Relaxed surfaces of F3Sc24B32Mg8 (P3m1)

Miller indices refer to the conventional cell with roughly a = 6.3 Å, c = 25.3 Å. A slab's termination, or an adsorbate's site, needn't be the most stable one. Unless it was free, the lattice is the bulk crystal's, which may come from another functional.

A (01-11) slab (64 B, 6 F, 16 Mg and 48 Sc atoms, net moment 2.6 μB), relaxed in r2SCAN with the first 59 atoms held:
134
Lattice="6.3266 0 0 -3.1633 25.9482 0 0 0 27.9678" pbc="T T F"
Mg 1.582 12.472 11.673
Mg 4.744 12.472 11.673
Sc 0 25.039 11.768
Sc 3.163 25.058 11.757
B -1.582 19.751 11.969
B 1.582 19.751 11.969
Sc 0 6.223 12.088
Sc 3.163 6.234 12.086
Sc 0 21.684 12.488
Sc 3.163 21.677 12.487
B 1.581 8.166 12.604
B 4.746 8.166 12.604
Sc 0 2.829 12.807
Sc 3.163 2.906 12.805
Mg -1.582 15.436 12.901
Mg 1.582 15.436 12.901
B -1.59 23.647 12.991
B 1.59 23.647 12.991
Sc 0 18.299 13.217
Sc 3.163 18.301 13.217
F 0 0.829 13.441
B 1.577 4.69 13.357
B 4.75 4.69 13.357
B 0 8.354 13.497
B 3.163 8.355 13.498
B -1.582 20.135 13.755
B 1.582 20.135 13.755
B 0 23.788 13.9
B 3.163 23.768 13.898
Sc 1.582 10.185 14.036
Sc 4.744 10.185 14.036
B 0 4.882 14.247
B 3.163 4.89 14.25
Mg 3.163 13.049 14.351
Mg 0 13.051 14.351
Sc -1.576 25.615 14.436
Sc 1.576 25.615 14.436
B 0 20.33 14.647
B 3.163 20.33 14.647
Sc 1.582 6.802 14.767
Sc 4.744 6.802 14.767
Sc -1.579 22.262 15.162
Sc 1.579 22.262 15.162
B 0 8.744 15.28
B 3.163 8.744 15.281
Sc 1.594 3.412 15.506
Sc 4.732 3.412 15.506
Mg 0 16.016 15.579
Mg 3.163 16.014 15.579
B 0 24.228 15.683
B 3.163 24.212 15.677
F 1.423 1.349 15.851
F 4.903 1.349 15.851
Sc -1.582 18.878 15.895
Sc 1.582 18.878 15.895
B 0 5.267 16.027
B 3.163 5.272 16.031
B 1.582 8.933 16.174
B 4.744 8.933 16.174
Sc 0 2.334 7.006
Sc 3.163 1.743 7.439
F 0 25.531 7.991
B 1.599 3.32 8.233
B 4.727 3.32 8.233
B 0 3.645 8.971
B 3.163 3.6 8.994
Sc -1.532 24.242 9.077
Sc 1.532 24.242 9.077
Sc 1.582 5.622 9.357
Sc 4.745 5.622 9.357
B 0 7.371 10.074
B 3.163 7.369 10.076
F 1.615 0.078 10.278
F 4.711 0.078 10.278
Sc 1.58 2.179 10.267
Sc 4.747 2.179 10.267
Mg 0 15.119 10.268
Mg 3.163 15.119 10.268
Sc -1.581 18.093 10.271
Sc 1.581 18.093 10.271
B 0 23.209 10.422
B 3.163 23.227 10.408
B 0 4.1 10.692
B 3.163 4.093 10.712
B 1.581 7.686 10.775
B 4.746 7.686 10.775
B 0 19.468 11.233
B 3.163 19.464 11.233
B -1.589 23.233 11.229
B 1.589 23.233 11.229
Sc 0 9.504 11.263
Sc 3.163 9.505 11.259
B 1.579 4.302 11.579
B 4.748 4.302 11.579
B 0 20.69 16.428
B 3.163 20.692 16.427
B -1.578 24.348 16.55
B 1.578 24.348 16.55
B 1.58 5.57 16.745
B 4.746 5.57 16.745
Sc 0 10.809 16.691
Sc 3.163 10.809 16.688
Mg -1.582 13.643 17.033
Mg 1.582 13.643 17.033
Sc 0 0.134 17.136
Sc 3.163 0.166 17.131
B -1.581 20.863 17.302
B 1.581 20.863 17.302
Sc 0 7.322 17.485
Sc 3.163 7.324 17.489
Sc 0 22.811 17.736
Sc 3.163 22.81 17.734
B 1.582 9.309 17.908
B 4.745 9.309 17.908
Mg -1.582 16.561 18.342
Mg 1.582 16.561 18.342
B -1.58 24.755 18.384
B 1.58 24.755 18.384
B 0 9.57 18.661
B 3.163 9.571 18.661
Sc 0 19.536 18.655
Sc 3.163 19.535 18.653
B -1.582 21.365 19.11
B 1.582 21.365 19.11
B 0 24.747 19.121
B 3.163 24.74 19.128
Sc 1.581 10.937 19.638
Sc 4.745 10.937 19.638
Mg 0 13.899 19.676
Mg 3.163 13.899 19.677
B 0 21.694 19.805
B 3.163 21.693 19.805
Sc -1.581 23.414 20.454
Sc 1.581 23.414 20.454

A (10-11) slab (64 B, 6 F, 16 Mg and 48 Sc atoms, net moment 3 μB), relaxed in r2SCAN with the first 53 atoms held:
134
Lattice="6.3266 0 0 3.1633 25.9482 0 0 0 26.2908" pbc="T T F"
Mg 3.163 12.545 11.262
Mg 6.327 12.544 11.261
B 4.745 17.05 11.301
B 7.908 17.05 11.301
Sc 4.758 25.887 11.349
Sc 7.895 25.887 11.349
Sc 3.163 22.337 11.516
Sc 6.327 22.358 11.513
B 3.163 5.269 11.56
B 6.327 5.269 11.559
Mg 1.582 9.773 11.597
Mg 4.744 9.773 11.597
Sc 1.582 3.331 12.075
Sc 4.744 3.331 12.075
B 4.753 20.564 12.055
B 7.9 20.564 12.055
B 3.163 16.859 12.194
B 6.327 16.859 12.194
B 3.163 1.416 12.595
B 6.327 1.413 12.588
Sc 4.745 15.021 12.731
Sc 7.908 15.021 12.731
Sc 1.582 6.715 12.805
Sc 4.744 6.715 12.805
B 3.163 20.317 12.941
B 6.327 20.3 12.931
B 3.163 4.888 13.345
B 6.327 4.888 13.344
B 1.586 1.226 13.485
B 4.74 1.226 13.485
Sc 4.743 18.406 13.461
Sc 7.91 18.406 13.461
F 6.327 23.229 13.757
Mg 1.582 11.965 13.94
Mg 4.745 11.965 13.94
B 3.163 16.472 13.979
B 6.327 16.474 13.979
Sc 6.327 25.313 14.005
Sc 3.163 25.383 14.035
B 1.582 4.691 14.236
B 4.744 4.691 14.236
Sc 4.739 21.761 14.183
Sc 7.914 21.761 14.183
Mg 3.163 9.193 14.275
Mg 6.327 9.194 14.276
B 3.163 19.982 14.746
B 6.327 19.97 14.734
Sc 3.163 2.753 14.751
Sc 6.327 2.763 14.754
B 4.745 16.281 14.872
B 7.908 16.281 14.872
B 1.586 0.833 15.274
B 4.74 0.833 15.274
Sc 1.582 7.466 7.235
Sc 4.744 7.466 7.235
B 3.163 6.097 8.194
B 6.327 6.095 8.192
F 3.163 24.303 8.247
Sc 3.163 0.818 8.635
Mg 1.582 12.839 8.634
Mg 4.745 12.839 8.634
Sc 6.327 0.447 8.724
Mg 3.163 10.112 8.692
Mg 6.327 10.111 8.694
Sc 4.717 22.819 8.778
Sc 7.937 22.819 8.778
B 1.58 5.826 8.944
B 4.747 5.826 8.944
B 6.327 17.447 8.981
B 3.163 17.455 8.992
Sc 3.163 3.94 9.425
Sc 6.327 3.899 9.385
B 4.745 17.366 9.452
B 7.908 17.366 9.452
B 3.163 21.277 9.525
B 6.327 21.301 9.525
B 1.567 1.962 9.959
B 4.76 1.962 9.959
Sc 6.327 15.448 10.081
Sc 3.163 15.45 10.082
Sc 3.163 7.319 10.177
Sc 6.327 7.318 10.176
B 4.749 20.946 10.269
B 7.904 20.946 10.269
B 1.578 5.431 10.687
B 4.748 5.431 10.687
Sc 3.163 19.04 10.734
Sc 6.327 19.04 10.718
F 4.639 23.84 10.717
F 8.014 23.84 10.717
B 3.163 1.811 10.825
B 6.327 1.8 10.818
Sc 3.163 14.436 15.469
Sc 6.327 14.436 15.469
Sc 3.163 6.107 15.571
Sc 6.327 6.111 15.569
B 4.744 19.799 15.615
B 7.909 19.799 15.615
B 1.582 4.281 16.009
B 4.745 4.281 16.009
B 3.163 0.614 16.149
B 6.327 0.614 16.148
Sc 3.163 17.822 16.068
Sc 6.327 17.825 16.067
B 3.163 3.986 16.714
B 6.327 3.993 16.709
Mg 3.163 11.521 16.746
Mg 6.327 11.521 16.746
B 4.745 15.94 16.656
B 7.908 15.94 16.656
Sc 4.729 24.58 16.702
Sc 7.924 24.58 16.702
Mg 1.582 8.76 16.906
Mg 4.744 8.76 16.906
Sc 3.163 21.176 16.97
Sc 6.327 21.152 17.007
Sc 1.585 2.337 17.445
Sc 4.741 2.337 17.445
B 4.742 19.319 17.365
B 7.911 19.319 17.365
B 3.163 15.754 17.503
B 6.327 15.753 17.501
F 4.746 22.608 17.556
F 7.907 22.608 17.556
B 3.163 0.264 17.985
B 6.327 0.269 17.987
Sc 4.746 14.052 18.144
Sc 7.908 14.052 18.144
B 3.163 19.015 18.092
B 6.327 19.013 18.095
B 1.582 0.176 18.419
B 4.745 0.176 18.419
Sc 4.745 17.388 18.765
Sc 7.908 17.388 18.765

A (10-10) slab (64 B, 6 F, 16 Mg and 48 Sc atoms, net moment 6.7 μB), relaxed in r2SCAN with the first 55 atoms held:
134
Lattice="6.3266 0 0 0 25.3631 0 0 0 27.6998" pbc="T T F"
B 1.577 3.424 12.028
B 4.749 3.424 12.028
B 1.581 6.969 12.03
B 4.746 6.969 12.03
B 1.582 18.43 12.031
B 4.745 18.43 12.031
B 1.574 22.023 12.026
B 4.753 22.023 12.026
Sc 0 1.714 12.929
Sc 3.163 1.789 12.944
Sc 0 5.184 12.943
Sc 3.163 5.194 12.944
Sc 0 8.645 12.943
Sc 3.163 8.646 12.944
Mg 0 14.017 12.943
Mg 3.163 14.018 12.944
B 0 18.432 12.944
B 3.163 18.431 12.944
B 0 21.951 12.938
B 3.163 21.969 12.944
F 0 24.988 13.127
B 1.577 3.417 13.86
B 4.75 3.417 13.86
B 1.581 6.973 13.857
B 4.746 6.973 13.857
Mg 1.582 11.379 13.857
Mg 4.744 11.379 13.857
Sc 1.581 16.749 13.857
Sc 4.745 16.749 13.857
Sc 1.584 20.211 13.856
Sc 4.743 20.211 13.856
Sc 1.588 23.643 13.853
Sc 4.739 23.643 13.853
B 0 3.416 14.77
B 3.163 3.424 14.775
B 0 6.968 14.77
B 3.163 6.969 14.771
B 0 18.432 14.77
B 3.163 18.43 14.77
B 0 22.008 14.77
B 3.163 22.023 14.779
F 1.423 24.988 15.592
F 4.903 24.988 15.592
Sc 1.594 1.714 15.691
Sc 4.732 1.714 15.691
Sc 1.582 5.184 15.684
Sc 4.744 5.184 15.684
Sc 1.582 8.645 15.684
Sc 4.744 8.645 15.684
Mg 1.582 14.017 15.683
Mg 4.745 14.017 15.683
B 1.582 18.432 15.683
B 4.745 18.432 15.683
B 1.587 21.951 15.686
B 4.74 21.951 15.686
Sc 0 2.51 7.138
Sc 3.163 1.87 7.41
F 3.163 25.005 7.527
Sc 1.634 23.524 8.338
Sc 4.693 23.524 8.338
B 1.599 3.206 8.555
B 4.728 3.206 8.555
B 0 3.368 9.344
B 3.163 3.318 9.357
B 0 22.286 9.454
B 3.163 22.27 9.463
B 0 18.361 9.679
B 3.163 18.37 9.685
F 1.621 25.005 9.859
F 4.706 25.005 9.859
Sc 1.585 5.14 10.181
Sc 4.741 5.14 10.181
Sc 1.582 8.52 10.222
Sc 4.745 8.52 10.222
B 1.582 18.376 10.155
B 4.745 18.376 10.155
B 1.574 22.099 10.236
B 4.753 22.099 10.236
Sc 1.579 1.67 10.3
Sc 4.748 1.67 10.3
Mg 1.582 13.815 10.292
Mg 4.745 13.815 10.292
Sc 0 20.287 11.042
B 0 3.434 11.128
B 3.163 3.431 11.144
Mg 0 11.22 11.066
Mg 3.163 11.22 11.065
Sc 3.163 20.296 11.053
B 0 6.963 11.159
B 3.163 6.96 11.158
Sc 0 16.625 11.167
Sc 3.163 16.624 11.163
Sc 0 23.815 11.19
Sc 3.163 23.828 11.178
Sc 0 20.182 16.538
Sc 3.163 20.181 16.54
B 0 3.392 16.585
B 3.163 3.397 16.582
B 0 6.947 16.603
B 3.163 6.946 16.602
Mg 0 11.398 16.571
Mg 3.163 11.397 16.571
Sc 0 23.529 16.588
Sc 3.163 23.559 16.589
Sc 0 16.757 16.662
Sc 3.163 16.758 16.662
B 1.58 3.519 17.331
B 4.746 3.519 17.331
B 1.581 6.965 17.497
B 4.745 6.965 17.497
B 1.582 18.479 17.503
B 4.745 18.479 17.503
B 1.584 21.958 17.504
B 4.743 21.958 17.504
B 0 21.793 18.263
B 3.163 21.801 18.26
Sc 0 5.007 18.396
Sc 3.163 5.005 18.4
Sc 0 8.7 18.429
Sc 3.163 8.699 18.428
B 0 18.474 18.369
B 3.163 18.476 18.369
Mg 0 14.192 18.52
Mg 3.163 14.192 18.52
Mg 1.582 11.55 19.228
Mg 4.745 11.55 19.228
Sc 1.583 20.329 19.271
Sc 4.744 20.329 19.271
B 1.582 6.898 19.388
B 4.745 6.898 19.388
Sc 1.582 16.948 19.364
Sc 4.745 16.948 19.364
B 0 6.877 19.851
B 3.163 6.877 19.851

A (10-11) slab (64 B, 6 F, 16 Mg and 48 Sc atoms, net moment 4.6 μB), relaxed in r2SCAN with the first 59 atoms held:
134
Lattice="6.3266 0 0 3.1633 25.9482 0 0 0 26.9972" pbc="T T F"
B 1.581 5.466 11.398
B 4.746 5.466 11.398
B 3.163 1.803 11.546
B 6.327 1.797 11.539
Sc 3.163 18.984 11.518
Sc 6.327 18.978 11.514
F 4.587 23.865 11.542
F 8.067 23.865 11.542
Mg 3.163 12.545 11.993
Mg 6.327 12.544 11.992
B 4.745 17.05 12.032
B 7.908 17.05 12.032
Sc 4.758 25.887 12.08
Sc 7.895 25.887 12.08
Sc 3.163 22.337 12.247
Sc 6.327 22.358 12.244
B 3.163 5.269 12.29
B 6.327 5.269 12.289
Mg 1.582 9.773 12.328
Mg 4.744 9.773 12.328
Sc 1.582 3.331 12.805
Sc 4.744 3.331 12.805
B 4.753 20.564 12.786
B 7.9 20.564 12.786
B 3.163 16.859 12.925
B 6.327 16.859 12.925
B 3.163 1.416 13.326
B 6.327 1.413 13.319
Sc 1.582 6.715 13.536
Sc 4.744 6.715 13.536
Sc 4.745 15.021 13.462
Sc 7.908 15.021 13.462
B 3.163 20.317 13.672
B 6.327 20.3 13.662
B 3.163 4.888 14.075
B 6.327 4.888 14.075
B 1.586 1.226 14.216
B 4.74 1.226 14.216
Sc 4.743 18.406 14.192
Sc 7.91 18.406 14.192
F 6.327 23.229 14.488
Mg 1.582 11.965 14.67
Mg 4.745 11.965 14.67
B 3.163 16.472 14.709
B 6.327 16.474 14.71
Sc 6.327 25.313 14.736
Sc 3.163 25.383 14.766
Sc 4.739 21.761 14.914
Sc 7.914 21.761 14.914
B 1.582 4.691 14.967
B 4.744 4.691 14.967
Mg 3.163 9.193 15.005
Mg 6.327 9.194 15.006
Sc 3.163 2.753 15.482
Sc 6.327 2.763 15.485
B 3.163 19.982 15.477
B 6.327 19.97 15.465
B 4.745 16.281 15.602
B 7.908 16.281 15.602
Sc 1.579 4.346 7.496
Sc 4.747 4.346 7.496
Sc 1.583 7.676 8.113
Sc 4.743 7.676 8.113
B 3.163 2.735 8.172
B 6.327 2.709 8.166
B 3.163 5.983 8.762
B 6.327 5.98 8.758
B 1.575 2.405 8.897
B 4.751 2.405 8.897
F 3.163 24.317 8.902
Sc 6.327 0.537 9.333
Sc 3.163 0.635 9.328
Mg 1.582 12.883 9.356
Mg 4.745 12.883 9.356
Mg 3.163 10.179 9.517
Mg 6.327 10.179 9.518
Sc 4.719 22.831 9.528
Sc 7.935 22.831 9.528
B 1.581 5.795 9.608
B 4.745 5.795 9.608
B 3.163 17.461 9.725
B 6.327 17.455 9.716
Sc 3.163 3.916 10.194
Sc 6.327 3.916 10.193
B 4.745 17.367 10.187
B 7.908 17.367 10.187
B 3.163 21.272 10.265
B 6.327 21.295 10.26
B 1.577 1.957 10.67
B 4.75 1.957 10.67
Sc 3.163 7.299 10.79
Sc 6.327 7.3 10.788
Sc 6.327 15.45 10.813
Sc 3.163 15.451 10.813
B 4.75 20.941 11.006
B 7.903 20.941 11.006
B 1.586 0.748 16.015
B 4.74 0.748 16.015
Sc 3.163 6.287 16.191
Sc 6.327 6.288 16.191
Sc 3.163 14.459 16.223
Sc 6.327 14.459 16.221
B 4.746 19.839 16.352
B 7.908 19.839 16.352
B 3.163 0.419 16.77
B 6.327 0.449 16.777
B 1.581 4.372 16.815
B 4.745 4.372 16.815
Sc 3.163 17.856 16.808
Sc 6.327 17.86 16.807
B 3.163 4.273 17.28
B 6.327 4.277 17.284
B 4.745 15.978 17.397
B 7.908 15.978 17.397
Mg 3.163 11.584 17.497
Mg 6.327 11.584 17.498
Mg 1.582 8.869 17.643
Mg 4.745 8.869 17.643
Sc 4.731 24.826 17.55
Sc 7.922 24.826 17.55
Sc 6.327 21.243 17.734
Sc 3.163 21.278 17.684
B 4.742 19.393 18.103
B 7.912 19.393 18.103
B 3.163 15.801 18.248
B 6.327 15.798 18.244
F 4.754 22.799 18.363
F 7.899 22.799 18.363
B 3.163 19.092 18.82
B 6.327 19.087 18.824
Sc 4.747 14.103 18.903
Sc 7.906 14.103 18.903
Sc 4.745 17.451 19.495
Sc 7.909 17.451 19.495
